Relaxed structures: Sc3Rh2In3

Films of Sc3Rh2In3 with (10-10) faces were cut to different thicknesses. Each has the bulk's composition, and bare surfaces. Indices refer to the conventional cell of the ordered crystal (P-62m). The in-plane lattice was held at the bulk's, and all atoms relaxed.

The (10-10) surface of Sc3Rh2In3 (P-62m), 6.4 Å film, relaxed in r2SCAN:
8
Lattice="7.4599 0 0 0 3.2689 0 0 0 18.3849" pbc="T T F"
Sc 1.905 0 6.651
In 4.713 1.634 7.003
Rh 7.45 1.634 7.197
Sc 6.972 0 9.192
In 2.19 1.634 9.192
Rh 7.45 1.634 11.188
In 4.713 1.634 11.382
Sc 1.905 0 11.734

The (10-10) surface of Sc3Rh2In3 (P-62m), 6.4 Å film, relaxed in PBEsol:
8
Lattice="7.3945 0 0 0 3.2435 0 0 0 18.3849" pbc="T T F"
Sc 1.902 0 6.678
Rh 0.012 1.622 7.191
In 4.661 1.622 7.227
Sc 6.897 0 9.192
In 2.137 1.622 9.192
Rh 0.012 1.622 11.194
In 4.661 1.622 11.158
Sc 1.902 0 11.707

The (10-10) surface of Sc3Rh2In3 (P-62m), 6.4 Å film, relaxed in r2SCAN+SOC:
8
Lattice="7.455 0 0 0 3.2721 0 0 0 18.3849" pbc="T T F"
Sc 1.906 0 6.653
In 4.71 1.636 7.004
Rh 7.446 1.636 7.198
Sc 6.965 0 9.192
In 2.186 1.636 9.192
Rh 7.446 1.636 11.186
In 4.71 1.636 11.381
Sc 1.906 0 11.732

The (10-10) surface of Sc3Rh2In3 (P-62m), 12.8 Å film, relaxed in r2SCAN:
16
Lattice="7.4599 0 0 0 3.2689 0 0 0 24.7905" pbc="T T F"
Sc 1.817 0 6.684
Rh 7.388 1.634 7.168
In 4.612 1.634 7.304
Sc 6.948 0 9.237
In 2.066 1.634 9.213
In 4.69 1.634 10.639
Rh 0.079 1.634 11.34
Sc 2.239 0 11.887
Sc 5.969 0 12.904
Rh 3.809 1.634 13.451
In 0.96 1.634 14.151
Sc 3.218 0 15.553
In 5.796 1.634 15.578
In 0.882 1.634 17.487
Rh 3.658 1.634 17.622
Sc 5.547 0 18.106

The (10-10) surface of Sc3Rh2In3 (P-62m), 12.8 Å film, relaxed in PBEsol:
16
Lattice="7.3945 0 0 0 3.2435 0 0 0 24.7905" pbc="T T F"
Sc 1.815 0 6.721
Rh 7.334 1.622 7.212
In 4.577 1.622 7.37
In 2.041 1.622 9.234
Sc 6.878 0 9.266
In 4.644 1.622 10.658
Rh 0.073 1.622 11.351
Sc 2.215 0 11.885
Sc 5.913 0 12.906
Rh 3.771 1.622 13.44
In 0.947 1.622 14.132
Sc 3.181 0 15.524
In 5.738 1.622 15.557
In 0.88 1.622 17.42
Rh 3.636 1.622 17.579
Sc 5.513 0 18.069

The (10-10) surface of Sc3Rh2In3 (P-62m), 12.8 Å film, relaxed in r2SCAN+SOC:
16
Lattice="7.455 0 0 0 3.2721 0 0 0 24.7905" pbc="T T F"
Sc 1.819 0 6.687
Rh 7.384 1.636 7.171
In 4.61 1.636 7.304
Sc 6.943 0 9.238
In 2.063 1.636 9.214
In 4.687 1.636 10.641
Rh 0.078 1.636 11.341
Sc 2.237 0 11.886
Sc 5.964 0 12.904
Rh 3.806 1.636 13.45
In 0.96 1.636 14.15
Sc 3.215 0 15.552
In 5.79 1.636 15.577
In 0.882 1.636 17.486
Rh 3.656 1.636 17.62
Sc 5.547 0 18.104

The (10-10) surface of Sc3Rh2In3 (P-62m), 19.2 Å film, relaxed in r2SCAN:
24
Lattice="7.4599 0 0 0 3.2689 0 0 0 31.1962" pbc="T T F"
Sc 1.783 0 6.665
Rh 7.352 1.634 7.148
In 4.576 1.634 7.284
Sc 6.92 0 9.223
In 2.037 1.634 9.191
In 4.671 1.634 10.624
Rh 0.06 1.634 11.32
Sc 2.237 0 11.87
Sc 5.923 0 12.888
Rh 3.782 1.634 13.454
In 0.932 1.634 14.088
Sc 3.204 0 15.598
In 5.77 1.634 15.598
In 0.932 1.634 17.108
Rh 3.782 1.634 17.743
Sc 5.923 0 18.308
Sc 2.237 0 19.326
Rh 0.06 1.634 19.876
In 4.671 1.634 20.572
Sc 6.92 0 21.973
In 2.037 1.634 22.005
In 4.576 1.634 23.912
Rh 7.352 1.634 24.048
Sc 1.783 0 24.532

The (10-10) surface of Sc3Rh2In3 (P-62m), 19.2 Å film, relaxed in PBEsol:
24
Lattice="7.3945 0 0 0 3.2435 0 0 0 31.1962" pbc="T T F"
Sc 1.786 0 6.726
Rh 7.303 1.622 7.216
In 4.547 1.622 7.378
In 2.015 1.622 9.238
Sc 6.854 0 9.276
In 4.626 1.622 10.67
Rh 0.054 1.622 11.356
Sc 2.213 0 11.894
Sc 5.87 0 12.918
Rh 3.743 1.622 13.469
In 0.921 1.622 14.097
Sc 3.165 0 15.598
In 5.709 1.622 15.598
In 0.921 1.622 17.099
Rh 3.743 1.622 17.727
Sc 5.87 0 18.278
Sc 2.213 0 19.302
Rh 0.054 1.622 19.84
In 4.626 1.622 20.526
Sc 6.854 0 21.92
In 2.015 1.622 21.958
In 4.547 1.622 23.819
Rh 7.303 1.622 23.98
Sc 1.786 0 24.47

The (10-10) surface of Sc3Rh2In3 (P-62m), 19.2 Å film, relaxed in r2SCAN+SOC:
24
Lattice="7.455 0 0 0 3.2721 0 0 0 31.1962" pbc="T T F"
Sc 1.786 0 6.667
Rh 7.349 1.636 7.15
In 4.575 1.636 7.288
Sc 6.915 0 9.224
In 2.034 1.636 9.193
In 4.667 1.636 10.628
Rh 0.058 1.636 11.322
Sc 2.234 0 11.87
Sc 5.919 0 12.89
Rh 3.778 1.636 13.454
In 0.931 1.636 14.088
Sc 3.2 0 15.598
In 5.764 1.636 15.598
In 0.931 1.636 17.108
Rh 3.778 1.636 17.742
Sc 5.919 0 18.306
Sc 2.234 0 19.326
Rh 0.058 1.636 19.875
In 4.667 1.636 20.569
Sc 6.915 0 21.972
In 2.034 1.636 22.003
In 4.575 1.636 23.908
Rh 7.349 1.636 24.046
Sc 1.786 0 24.529
